Relaxed crystal structures

Cu3Ga4Se8 (P-4), relaxed in r2SCAN+rVV10:
{"group": "P-4", "cell": {"a": 5.532, "c": 10.902}, "sites": [["Cu", "1d", 0.5, 0.5, 0.5], ["Cu", "2g", 0, 0.5, 0.2415], ["Ga", "1b", 0, 0, 0.5], ["Ga", "1c", 0.5, 0.5, 0], ["Ga", "2g", 0, 0.5, 0.7598], ["Se", "4h", 0.2354, 0.2384, 0.1165], ["Se", "4h", 0.7436, 0.7498, 0.6276]]}

Li2Ga5Se8 (P-4), relaxed in r2SCAN+rVV10:
{"group": "P-4", "cell": {"a": 5.919, "c": 10.453}, "sites": [["Ga", "1d", 0.5, 0.5, 0.5], ["Li", "2g", 0, 0.5, 0.2333], ["Ga", "1b", 0, 0, 0.5], ["Ga", "1c", 0.5, 0.5, 0], ["Ga", "2g", 0, 0.5, 0.7692], ["Se", "4h", 0.2593, 0.2395, 0.114], ["Se", "4h", 0.7696, 0.7518, 0.6302]]}

Li2MgGa4Se8 (P-4), relaxed in r2SCAN+rVV10:
{"group": "P-4", "cell": {"a": 5.831, "c": 10.665}, "sites": [["Mg", "1d", 0.5, 0.5, 0.5], ["Li", "2g", 0, 0.5, 0.2339], ["Ga", "1b", 0, 0, 0.5], ["Ga", "1c", 0.5, 0.5, 0], ["Ga", "2g", 0, 0.5, 0.7691], ["Se", "4h", 0.2564, 0.2395, 0.114], ["Se", "4h", 0.7692, 0.7538, 0.6315]]}

PtGaSe (P213), relaxed in r2SCAN+rVV10:
{"group": "P2_13", "cell": {"a": 6.073}, "sites": [["Pt", "4a", 1.0002, 1.0002, 1.0002], ["Ga", "4a", 0.6191, 0.6191, 0.6191], ["Se", "4a", 0.3792, 0.3792, 0.3792]]}

Li3Ga4Se8 (P-4), relaxed in r2SCAN+rVV10:
{"group": "P-4", "cell": {"a": 5.802, "c": 10.547}, "sites": [["Li", "1d", 0.5, 0.5, 0.5], ["Li", "2g", 0, 0.5, 0.242], ["Ga", "1b", 0, 0, 0.5], ["Ga", "1c", 0.5, 0.5, 0], ["Ga", "2g", 0, 0.5, 0.7584], ["Se", "4h", 0.2557, 0.2393, 0.1145], ["Se", "4h", 0.7641, 0.7485, 0.6278]]}

Cu3Ga4Se8 (Pm), relaxed in r2SCAN+rVV10:
{"group": "Pm", "cell": {"a": 6.802, "b": 7.594, "c": 6.446, "beta": 90.35}, "sites": [["Ga", "2c", 0.333, 0.244, 0], ["Ga", "2c", 0.6552, 0.2437, 0.5184], ["Cu", "1b", 0.8075, 0.5, 0.0102], ["Cu", "1a", 0.1493, 0, 0.5215], ["Cu", "1b", 0.1603, 0.5, 0.515], ["Se", "2c", 0.3208, 0.2479, 0.3819], ["Se", "2c", 0.6671, 0.2335, 0.8907], ["Se", "1a", 0.8262, 0, 0.3649], ["Se", "1b", 0.8276, 0.5, 0.3833], ["Se", "1a", 0.133, 0, 0.8912], ["Se", "1b", 0.1462, 0.5, 0.8856]]}

Ag3Ga4Se8 (P-4), relaxed in r2SCAN+rVV10:
{"group": "P-4", "cell": {"a": 5.946, "c": 10.504}, "sites": [["Ag", "1d", 0.5, 0.5, 0.5], ["Ag", "2g", 0, 0.5, 0.2271], ["Ga", "1b", 0, 0, 0.5], ["Ga", "1c", 0.5, 0.5, 0], ["Ga", "2g", 0, 0.5, 0.7592], ["Se", "4h", 0.2677, 0.228, 0.1084], ["Se", "4h", 0.7734, 0.753, 0.6297]]}

Ga3GeSe3 (R3m), relaxed in r2SCAN+rVV10:
{"group": "R3m", "cell": {"a": 8.008, "c": 9.086}, "sites": [["Ga", "9b", 0.1623, 0.8377, 0.333], ["Ge", "3a", 0, 0, 0.2328], ["Se", "9b", 0.8405, 0.1595, 0.9383]]}

Cu7Ga8Se16 (P-4), relaxed in r2SCAN+rVV10:
{"group": "P-4", "cell": {"a": 7.862, "c": 10.959}, "sites": [["Cu", "1c", 0.5, 0.5, 0], ["Cu", "2g", 0, 0.5, 0.4993], ["Cu", "4h", 0.2493, 0.241, 0.2451], ["Ga", "1b", 0, 0, 0.5], ["Ga", "1d", 0.5, 0.5, 0.5], ["Ga", "2g", 0, 0.5, -0.0077], ["Ga", "4h", 0.2453, 0.2521, 0.7544], ["Se", "4h", 0.2357, -0.0017, 0.1162], ["Se", "4h", 0.7493, 0.5042, 0.1249], ["Se", "4h", 0.7477, 0.0015, 0.6265], ["Se", "4h", 0.2469, 0.5043, 0.6262]]}

Cu3Ga4Se8 (P1), relaxed in r2SCAN+rVV10:
{"group": "P1", "cell": {"a": 6.669, "b": 7.766, "c": 6.427, "alpha": 89.91, "beta": 89.85, "gamma": 89.98}, "sites": [["Ga", "1a", 0.083, 0.125, 0], ["Ga", "1a", 0.9366, 0.8704, 0.5167], ["Ga", "1a", 0.5975, 0.3785, -0.0005], ["Ga", "1a", 0.4237, 0.6243, 0.5164], ["Cu", "1a", 0.9319, 0.3854, 0.5169], ["Cu", "1a", 0.6056, 0.864, 0.0049], ["Cu", "1a", 0.4264, 0.1246, 0.511], ["Se", "1a", 0.0917, 0.1315, 0.382], ["Se", "1a", 0.9443, 0.8572, 0.8894], ["Se", "1a", 0.5974, 0.3724, 0.382], ["Se", "1a", 0.4106, 0.6248, 0.8895], ["Se", "1a", 0.0975, 0.6263, 0.3591], ["Se", "1a", 0.9394, 0.3914, 0.8865], ["Se", "1a", 0.597, 0.8767, 0.378], ["Se", "1a", 0.4322, 0.117, 0.8814]]}

Cu3Ga4Se8 (C2), relaxed in r2SCAN+rVV10:
{"group": "C2", "cell": {"a": 7.815, "b": 10.899, "c": 7.811, "beta": 89.99}, "sites": [["Cu", "2b", 0, 0.5, 0.5], ["Cu", "4c", 0.7573, 0.2495, 0.2406], ["Ga", "2a", 0, 0.4909, 0], ["Ga", "2b", 0, 0.0077, 0.5], ["Ga", "4c", 0.7418, 0.7495, 0.2459], ["Se", "4c", -0.0012, 0.1165, 0.2338], ["Se", "4c", 0.2345, 0.8818, -0.002], ["Se", "4c", 0.4971, 0.1257, 0.7493], ["Se", "4c", 0.7485, 0.8732, 0.506]]}

Cu3Ga4Se8 (I-4m2), relaxed in r2SCAN+rVV10:
{"group": "I-4m2", "cell": {"a": 7.674, "c": 11.273}, "sites": [["Cu", "2b", 0, 0, 0.5], ["Cu", "4f", 0, 0.5, 0.9907], ["Ga", "8h", 0.2578, 0.7578, 0.25], ["Se", "8i", 0.2337, 0, 0.1169], ["Se", "8i", 0.2533, 0, 0.6214]]}
